Relaxed structures from a DFT study of a free-standing 1.06 nm diameter [100] nanowire of MoSi2 (I4/mmm); 21 atoms per repeat

They can include metastable forms, forms that only their symmetry keeps from distorting, and reference structures, such as a clean host or a free molecule. Many lattices were held, and may come from another functional.

A wire (7 Mo and 14 Si atoms), relaxed in PBEsol:
21
Lattice="3.2033 0 0 0 21.4 0 0 -10.7 18.5329" pbc="T F F"
Si 0 4.908 4.22
Mo 1.602 3.368 5.411
Mo 1.602 6.434 5.461
Si 0 1.844 6.69
Si 0 4.883 6.713
Si 0 7.998 6.695
Si 1.602 3.246 7.974
Si 1.602 6.469 7.975
Si 1.602 9.676 7.996
Mo 0 1.815 9.266
Mo 0 4.867 9.266
Mo 0 8.017 9.266
Si 1.602 9.676 10.537
Si 1.602 3.246 10.559
Si 1.602 6.469 10.558
Si 0 1.844 11.843
Si 0 4.883 11.82
Si 0 7.998 11.838
Mo 1.602 3.368 13.122
Mo 1.602 6.434 13.072
Si 0 4.908 14.313

A wire (7 Mo and 14 Si atoms), relaxed in r2SCAN:
21
Lattice="3.2033 0 0 0 21.4 0 0 -10.7 18.5329" pbc="T F F"
Si 0 4.905 4.235
Mo 1.602 3.354 5.408
Mo 1.602 6.45 5.457
Si 0 1.827 6.683
Si 0 4.883 6.711
Si 0 8.007 6.711
Si 1.602 3.227 7.971
Si 1.602 6.473 7.973
Si 1.602 9.717 8.014
Mo 0 1.79 9.266
Mo 0 4.861 9.266
Mo 0 8.015 9.267
Si 1.602 9.717 10.52
Si 1.602 3.227 10.562
Si 1.602 6.473 10.56
Si 0 1.827 11.85
Si 0 4.883 11.821
Si 0 8.007 11.823
Mo 1.602 3.353 13.125
Mo 1.602 6.45 13.076
Si 0 4.905 14.298

A wire (7 Mo and 14 Si atoms, net moment 1.1 μB), relaxed in r2SCAN:
21
Lattice="3.2033 0 0 0 21.4 0 0 -10.7 18.5329" pbc="T F F"
Si 0 4.912 4.234
Mo 1.602 3.354 5.404
Mo 1.602 6.453 5.455
Si 0 1.825 6.676
Si 0 4.883 6.707
Si 0 8.003 6.71
Si 1.602 3.234 7.956
Si 1.602 6.47 7.972
Si 1.602 9.708 8.013
Mo 0 1.798 9.266
Mo 0 4.854 9.266
Mo 0 8.013 9.267
Si 1.602 9.708 10.52
Si 1.602 3.234 10.577
Si 1.602 6.47 10.561
Si 0 4.883 11.826
Si 0 8.003 11.823
Si 0 1.825 11.857
Mo 1.602 3.354 13.129
Mo 1.602 6.453 13.078
Si 0 4.912 14.299
